Relaxed structures from a DFT study of interstitial Ni at the Lomer edge dislocation in Si (Fd-3m)

They can include metastable forms and reference structures, such as a clean host or a free molecule. Learned potentials proposed many of the starting structures, and made any amorphous part.

The defect in the dipole's cell (NiSi560), relaxed in r2SCAN:
561
Lattice="19.118 -19.3038 -1.9265 19.1181 19.3038 1.9234 0 0 15.3992" pbc="T T T"
Si 19.203 -17.246 -0.002
Si 21.219 -15.864 -0.002
Si 17.401 -15.83 0.002
Si 15.893 -11.679 -0.001
Si 19.629 -11.737 -0.001
Si 23.469 -11.732 -0.002
Si 12.126 -11.556 -0.001
Si 25.448 -10.368 -0.002
Si 10.193 -10.291 -0.001
Si 14.049 -10.293 -0.001
Si 17.782 -10.318 -0.001
Si 21.551 -10.344 -0.002
Si 8.274 -6.473 -0.001
Si 12.114 -6.472 -0.001
Si 15.824 -6.31 -0.001
Si 19.527 -6.194 -0.002
Si 23.393 -6.166 -0.002
Si 31.266 -6.053 -0.002
Si 27.35 -6.03 -0.003
Si 10.194 -5.238 -0.001
Si 6.492 -5.023 -0.001
Si 13.897 -5.023 -0.001
Si 17.575 -4.815 -0.002
Si 21.39 -4.806 -0.002
Si 33.361 -4.81 -0.002
Si 25.282 -4.739 -0.003
Si 29.313 -4.558 -0.002
Ni 32.376 -2.75 -0.002
Si 9.004 -1.244 -0.001
Si 11.385 -1.245 -0.001
Si 5.413 -0.764 0
Si 14.975 -0.764 -0.002
Si 1.544 -0.705 0
Si 18.845 -0.709 -0.001
Si 22.715 -0.666 -0.002
Si 35.906 -0.663 -0.003
Si 26.651 -0.546 -0.002
Si 32 -0.485 -0.003
Si 18.859 -18.584 1.927
Si 17.584 -14.479 1.927
Si 21.396 -14.494 1.923
Si 19.534 -13.103 1.925
Si 23.397 -13.134 1.923
Si 15.825 -12.992 1.924
Si 10.194 -9.011 1.924
Si 14.049 -9.009 1.924
Si 17.781 -8.983 1.924
Si 21.55 -8.954 1.923
Si 25.447 -8.932 1.922
Si 29.305 -8.932 1.924
Si 8.262 -7.747 1.925
Si 12.125 -7.746 1.924
Si 15.892 -7.622 1.924
Si 19.625 -7.561 1.923
Si 23.467 -7.568 1.923
Si 27.373 -7.481 1.922
Si 10.194 -3.992 1.924
Si 6.585 -3.722 1.924
Si 13.804 -3.722 1.924
Si 17.385 -3.459 1.923
Si 21.208 -3.436 1.923
Si 25.146 -3.342 1.923
Si 29.277 -3.103 1.934
Si 8.506 -2.477 1.924
Si 11.883 -2.478 1.924
Si 4.991 -2.097 1.925
Si 15.399 -2.097 1.923
Si 19.193 -2.052 1.923
Si 23.046 -2.02 1.923
Si 35.59 -2.009 1.934
Si 27.033 -1.894 1.926
Si 31.509 -1.881 1.949
Si 7.94 1.896 1.924
Si 12.448 1.895 1.924
Si 3.941 2.023 1.925
Si 16.449 2.022 1.924
Si 20.307 2.055 1.923
Si 24.102 2.1 1.924
Si 34.538 2.118 1.925
Si 27.625 2.479 1.923
Si 31.001 2.477 1.92
Si 10.194 3.111 1.924
Si 6.045 3.344 1.924
Si 14.343 3.343 1.924
Si 18.29 3.438 1.924
Si 22.116 3.462 1.924
Si 25.701 3.722 1.923
Si 32.923 3.723 1.922
Si 29.314 3.994 1.922
Si 8.255 7.482 1.924
Si 12.129 7.484 1.924
Si 16.037 7.57 1.924
Si 19.879 7.563 1.924
Si 23.613 7.623 1.923
Si 27.38 7.747 1.923
Si 10.191 8.925 1.924
Si 14.056 8.934 1.924
Si 17.955 8.956 1.924
Si 21.723 8.985 1.923
Si 25.456 9.01 1.923
Si 23.684 12.994 1.923
Si 16.15 13.128 1.924
Si 19.982 13.109 1.924
Si 18.128 14.511 1.924
Si 21.933 14.489 1.923
Si 33.505 -3.336 1.951
Si 21.219 -15.863 3.849
Si 17.392 -15.84 3.848
Si 15.892 -11.68 3.849
Si 19.629 -11.737 3.849
Si 23.469 -11.731 3.847
Si 12.125 -11.556 3.849
Si 25.448 -10.368 3.847
Si 10.193 -10.291 3.849
Si 14.049 -10.293 3.849
Si 17.782 -10.319 3.849
Si 21.551 -10.344 3.848
Si 8.273 -6.472 3.849
Si 12.114 -6.472 3.849
Si 15.824 -6.309 3.849
Si 19.527 -6.194 3.848
Si 23.392 -6.166 3.848
Si 27.342 -6.037 3.85
Si 31.26 -6.037 3.843
Si 10.193 -5.238 3.849
Si 6.49 -5.023 3.849
Si 13.896 -5.022 3.849
Si 17.575 -4.815 3.848
Si 21.39 -4.806 3.848
Si 25.281 -4.739 3.848
Si 33.321 -4.747 3.846
Si 9.004 -1.244 3.849
Si 11.385 -1.245 3.849
Si 14.975 -0.764 3.848
Si 18.846 -0.709 3.849
Si 22.718 -0.666 3.848
Si 26.657 -0.541 3.849
Si 31.977 -0.54 3.848
Si 7.547 0.546 3.849
Si 12.841 0.546 3.849
Si 16.782 0.669 3.849
Si 20.655 0.712 3.848
Si 24.525 0.768 3.849
Si 34.112 0.772 3.841
Si 28.123 1.242 3.846
Si 30.507 1.242 3.845
Si 10.194 4.573 3.849
Si 6.17 4.741 3.849
Si 14.217 4.741 3.849
Si 18.111 4.808 3.849
Si 21.928 4.817 3.849
Si 25.608 5.024 3.848
Si 33.015 5.025 3.847
Si 29.312 5.239 3.847
Si 8.231 6.036 3.849
Si 12.155 6.036 3.849
Si 16.109 6.168 3.849
Si 19.976 6.196 3.849
Si 23.68 6.311 3.848
Si 27.391 6.473 3.848
Si 31.232 6.474 3.847
Si 21.724 10.321 3.848
Si 25.457 10.294 3.848
Si 14.057 10.37 3.848
Si 19.879 11.742 3.849
Si 23.614 11.681 3.848
Si 22.123 15.845 3.849
Si 20.318 17.255 3.849
Si 19.203 -17.244 3.851
Si 29.298 -4.573 3.85
Si 5.414 -0.764 3.85
Si 1.546 -0.706 3.851
Si 35.921 -0.657 3.853
Si 3.607 0.67 3.85
Si 17.958 10.344 3.851
Si 16.042 11.732 3.852
Si 12.122 11.811 3.851
Si 18.305 15.875 3.853
Si 18.85 -18.591 5.773
Si 17.579 -14.484 5.773
Si 21.397 -14.492 5.772
Si 19.532 -13.106 5.773
Si 23.397 -13.133 5.772
Si 15.825 -12.992 5.773
Si 10.193 -9.011 5.774
Si 14.048 -9.009 5.774
Si 17.781 -8.983 5.773
Si 21.55 -8.953 5.773
Si 25.446 -8.934 5.773
Si 29.309 -8.926 5.773
Si 8.261 -7.747 5.774
Si 12.125 -7.746 5.774
Si 15.892 -7.622 5.774
Si 19.625 -7.561 5.773
Si 23.467 -7.568 5.773
Si 27.371 -7.483 5.774
Si 10.193 -3.992 5.774
Si 6.583 -3.721 5.774
Si 13.804 -3.722 5.774
Si 17.387 -3.459 5.773
Si 21.213 -3.435 5.773
Si 25.159 -3.34 5.772
Si 33.461 -3.344 5.769
Si 29.31 -3.108 5.772
Si 8.505 -2.477 5.774
Si 11.882 -2.478 5.774
Si 4.987 -2.098 5.774
Si 15.4 -2.097 5.773
Si 19.196 -2.052 5.773
Si 23.053 -2.019 5.773
Si 35.57 -2.019 5.771
Si 27.054 -1.893 5.772
Si 31.569 -1.894 5.77
Si 7.94 1.896 5.774
Si 12.448 1.896 5.774
Si 3.94 2.023 5.775
Si 16.449 2.022 5.774
Si 20.307 2.055 5.773
Si 24.103 2.101 5.774
Si 34.522 2.102 5.772
Si 27.625 2.477 5.771
Si 31.003 2.476 5.772
Si 10.194 3.111 5.774
Si 6.045 3.344 5.774
Si 14.343 3.343 5.774
Si 18.29 3.438 5.774
Si 22.116 3.462 5.774
Si 25.702 3.721 5.772
Si 32.923 3.723 5.772
Si 29.313 3.991 5.771
Si 8.255 7.482 5.775
Si 12.13 7.484 5.774
Si 16.037 7.571 5.774
Si 19.88 7.562 5.774
Si 23.613 7.623 5.773
Si 27.381 7.747 5.773
Si 10.191 8.925 5.776
Si 14.057 8.936 5.774
Si 17.956 8.955 5.776
Si 21.724 8.985 5.773
Si 25.457 9.01 5.773
Si 23.68 12.994 5.773
Si 16.107 13.14 5.773
Si 19.975 13.11 5.774
Si 18.111 14.499 5.774
Si 21.928 14.488 5.773
Si 19.203 -17.244 7.695
Si 21.219 -15.863 7.696
Si 17.392 -15.84 7.697
Si 15.892 -11.68 7.698
Si 19.628 -11.737 7.696
Si 23.468 -11.732 7.697
Si 12.125 -11.556 7.698
Si 25.447 -10.369 7.697
Si 10.193 -10.291 7.699
Si 14.049 -10.293 7.698
Si 17.782 -10.319 7.698
Si 21.551 -10.344 7.697
Si 8.273 -6.472 7.699
Si 12.114 -6.471 7.699
Si 15.825 -6.309 7.698
Si 19.528 -6.194 7.698
Si 23.394 -6.165 7.697
Si 27.348 -6.033 7.697
Si 31.273 -6.032 7.697
Si 10.193 -5.238 7.699
Si 6.49 -5.023 7.699
Si 13.897 -5.023 7.699
Si 17.576 -4.815 7.698
Si 21.392 -4.806 7.698
Si 25.285 -4.738 7.697
Si 33.338 -4.738 7.697
Si 29.311 -4.569 7.697
Si 9.003 -1.244 7.699
Si 11.384 -1.245 7.699
Si 5.411 -0.765 7.699
Si 14.975 -0.764 7.698
Si 1.541 -0.708 7.699
Si 18.847 -0.709 7.698
Si 22.72 -0.666 7.698
Si 35.903 -0.667 7.697
Si 26.662 -0.543 7.697
Si 31.961 -0.543 7.697
Si 7.546 0.545 7.699
Si 12.841 0.545 7.699
Si 3.605 0.669 7.699
Si 16.783 0.669 7.698
Si 20.656 0.712 7.698
Si 24.528 0.767 7.698
Si 34.097 0.767 7.696
Si 28.121 1.245 7.697
Si 30.503 1.245 7.698
Si 10.194 4.573 7.699
Si 6.17 4.741 7.699
Si 14.218 4.741 7.699
Si 18.111 4.809 7.699
Si 21.928 4.817 7.699
Si 25.609 5.022 7.697
Si 33.016 5.024 7.697
Si 29.313 5.236 7.697
Si 8.231 6.035 7.699
Si 12.156 6.037 7.699
Si 16.109 6.169 7.699
Si 19.976 6.196 7.699
Si 23.681 6.31 7.698
Si 27.392 6.471 7.698
Si 31.233 6.473 7.697
Si 17.955 10.348 7.699
Si 21.723 10.321 7.698
Si 25.456 10.294 7.698
Si 14.057 10.373 7.698
Si 16.037 11.737 7.698
Si 19.879 11.742 7.698
Si 23.613 11.682 7.698
Si 12.127 11.823 7.699
Si 22.118 15.844 7.698
Si 18.292 15.869 7.699
Si 20.31 17.252 7.698
Si 18.859 -18.584 9.619
Si 17.584 -14.479 9.619
Si 21.396 -14.494 9.622
Si 19.534 -13.103 9.62
Si 23.396 -13.135 9.622
Si 15.825 -12.992 9.623
Si 10.193 -9.011 9.623
Si 14.049 -9.009 9.623
Si 17.781 -8.983 9.623
Si 21.549 -8.954 9.622
Si 25.446 -8.934 9.621
Si 29.309 -8.926 9.622
Si 8.262 -7.747 9.624
Si 12.125 -7.746 9.623
Si 15.892 -7.622 9.623
Si 19.625 -7.561 9.622
Si 23.467 -7.568 9.621
Si 27.371 -7.483 9.62
Si 10.193 -3.992 9.624
Si 6.583 -3.721 9.624
Si 13.804 -3.722 9.623
Si 17.387 -3.459 9.623
Si 21.213 -3.435 9.622
Si 25.159 -3.34 9.622
Si 33.461 -3.344 9.626
Si 29.31 -3.107 9.622
Si 8.505 -2.477 9.623
Si 11.882 -2.478 9.624
Si 4.987 -2.098 9.624
Si 15.4 -2.097 9.623
Si 19.196 -2.052 9.623
Si 23.053 -2.019 9.622
Si 35.57 -2.019 9.623
Si 27.053 -1.893 9.622
Si 31.569 -1.894 9.623
Si 7.94 1.896 9.623
Si 12.448 1.895 9.623
Si 3.94 2.023 9.623
Si 16.449 2.022 9.623
Si 20.307 2.055 9.623
Si 24.103 2.1 9.622
Si 34.522 2.102 9.621
Si 27.625 2.477 9.623
Si 31.003 2.476 9.623
Si 10.194 3.111 9.623
Si 6.044 3.343 9.623
Si 14.343 3.343 9.624
Si 18.29 3.438 9.623
Si 22.117 3.461 9.623
Si 25.702 3.721 9.623
Si 32.923 3.723 9.622
Si 29.313 3.991 9.623
Si 8.256 7.484 9.624
Si 12.13 7.485 9.624
Si 16.036 7.572 9.624
Si 19.879 7.564 9.623
Si 23.613 7.623 9.622
Si 27.38 7.747 9.622
Si 10.192 8.928 9.624
Si 14.056 8.938 9.624
Si 17.955 8.957 9.624
Si 21.724 8.985 9.623
Si 25.456 9.01 9.622
Si 23.68 12.994 9.623
Si 16.111 13.138 9.624
Si 19.976 13.109 9.623
Si 18.112 14.498 9.623
Si 21.928 14.488 9.623
Si 19.203 -17.246 11.548
Si 21.219 -15.865 11.548
Si 17.401 -15.83 11.544
Si 15.893 -11.679 11.548
Si 19.629 -11.737 11.547
Si 23.469 -11.732 11.547
Si 12.126 -11.556 11.548
Si 25.448 -10.368 11.547
Si 10.194 -10.291 11.548
Si 14.049 -10.293 11.548
Si 17.782 -10.319 11.548
Si 21.551 -10.344 11.547
Si 8.273 -6.472 11.549
Si 12.114 -6.472 11.548
Si 15.824 -6.31 11.548
Si 19.527 -6.194 11.547
Si 23.391 -6.167 11.546
Si 27.342 -6.037 11.545
Si 10.193 -5.238 11.549
Si 6.49 -5.023 11.549
Si 13.897 -5.023 11.548
Si 17.575 -4.815 11.547
Si 21.39 -4.806 11.547
Si 25.281 -4.739 11.546
Si 33.321 -4.747 11.549
Si 29.298 -4.573 11.544
Si 9.004 -1.244 11.548
Si 11.385 -1.245 11.549
Si 5.413 -0.764 11.549
Si 14.975 -0.764 11.548
Si 1.546 -0.706 11.548
Si 18.846 -0.709 11.548
Si 22.718 -0.666 11.547
Si 35.921 -0.657 11.54
Si 26.657 -0.541 11.545
Si 31.977 -0.539 11.545
Si 7.547 0.546 11.549
Si 12.841 0.545 11.548
Si 3.607 0.67 11.549
Si 16.782 0.669 11.548
Si 20.655 0.712 11.547
Si 24.525 0.768 11.547
Si 28.123 1.242 11.547
Si 10.194 4.573 11.548
Si 6.17 4.741 11.548
Si 14.218 4.741 11.548
Si 18.111 4.809 11.548
Si 21.928 4.817 11.547
Si 25.608 5.023 11.547
Si 33.015 5.024 11.547
Si 29.312 5.239 11.547
Si 8.231 6.035 11.548
Si 12.156 6.037 11.548
Si 16.109 6.169 11.548
Si 19.976 6.196 11.547
Si 23.68 6.311 11.547
Si 27.391 6.473 11.547
Si 31.232 6.474 11.546
Si 17.955 10.348 11.549
Si 21.724 10.32 11.548
Si 25.456 10.294 11.547
Si 14.057 10.373 11.549
Si 16.037 11.736 11.549
Si 19.879 11.742 11.548
Si 23.613 11.681 11.547
Si 12.127 11.823 11.548
Si 22.118 15.844 11.548
Si 18.292 15.869 11.548
Si 20.31 17.252 11.548
Si 31.26 -6.037 11.551
Si 34.112 0.773 11.551
Si 30.507 1.242 11.55
Si 33.505 -3.336 13.444
Si 31.51 -1.881 13.445
Si 18.851 -18.591 13.473
Si 17.584 -14.479 13.472
Si 21.397 -14.494 13.472
Si 19.534 -13.103 13.472
Si 23.397 -13.134 13.472
Si 15.826 -12.991 13.473
Si 10.194 -9.011 13.473
Si 14.049 -9.009 13.473
Si 17.781 -8.983 13.473
Si 21.55 -8.954 13.472
Si 25.447 -8.933 13.472
Si 29.305 -8.932 13.47
Si 8.262 -7.747 13.474
Si 12.125 -7.746 13.473
Si 15.892 -7.622 13.473
Si 19.625 -7.561 13.472
Si 23.467 -7.568 13.472
Si 27.372 -7.481 13.473
Si 10.194 -3.992 13.473
Si 6.585 -3.722 13.474
Si 13.804 -3.722 13.473
Si 17.385 -3.459 13.472
Si 21.208 -3.436 13.472
Si 25.146 -3.342 13.471
Si 29.278 -3.103 13.46
Si 8.506 -2.477 13.473
Si 11.883 -2.478 13.474
Si 4.99 -2.097 13.474
Si 15.399 -2.097 13.473
Si 19.193 -2.052 13.473
Si 23.046 -2.02 13.472
Si 35.59 -2.009 13.459
Si 27.033 -1.894 13.469
Si 7.94 1.896 13.473
Si 12.448 1.895 13.473
Si 3.941 2.023 13.474
Si 16.449 2.022 13.473
Si 20.307 2.055 13.472
Si 24.102 2.1 13.472
Si 34.538 2.118 13.468
Si 27.625 2.479 13.47
Si 31.001 2.477 13.475
Si 10.194 3.111 13.473
Si 6.045 3.344 13.473
Si 14.343 3.343 13.473
Si 18.29 3.438 13.473
Si 22.116 3.462 13.473
Si 25.701 3.722 13.472
Si 32.923 3.723 13.472
Si 29.314 3.994 13.472
Si 8.255 7.482 13.472
Si 12.13 7.484 13.473
Si 16.037 7.571 13.473
Si 19.88 7.562 13.472
Si 23.613 7.623 13.472
Si 27.38 7.747 13.472
Si 10.191 8.925 13.471
Si 14.057 8.936 13.473
Si 17.957 8.955 13.472
Si 21.724 8.985 13.473
Si 25.457 9.01 13.472
Si 23.68 12.994 13.472
Si 16.107 13.14 13.474
Si 19.975 13.109 13.473
Si 18.111 14.499 13.473
Si 21.928 14.488 13.473
Si 7.547 0.546 15.398
Si 12.841 0.546 15.398
Si 3.607 0.67 15.399
Si 16.782 0.669 15.398
Si 20.653 0.712 15.397
Si 24.522 0.768 15.398
Si 34.124 0.801 15.396
Si 28.11 1.241 15.396
Si 30.49 1.244 15.397
Si 10.194 4.573 15.398
Si 6.17 4.741 15.398
Si 14.218 4.741 15.398
Si 18.111 4.808 15.398
Si 21.928 4.817 15.398
Si 25.609 5.023 15.397
Si 33.017 5.025 15.397
Si 29.313 5.239 15.397
Si 8.231 6.036 15.398
Si 12.155 6.036 15.398
Si 16.109 6.168 15.398
Si 19.976 6.196 15.398
Si 23.681 6.31 15.397
Si 27.391 6.473 15.397
Si 31.233 6.474 15.397
Si 17.958 10.344 15.396
Si 21.724 10.321 15.397
Si 25.457 10.294 15.397
Si 14.057 10.37 15.399
Si 16.042 11.732 15.395
Si 19.879 11.742 15.398
Si 23.613 11.682 15.397
Si 12.122 11.811 15.396
Si 22.123 15.845 15.397
Si 18.305 15.874 15.393
Si 20.318 17.255 15.397
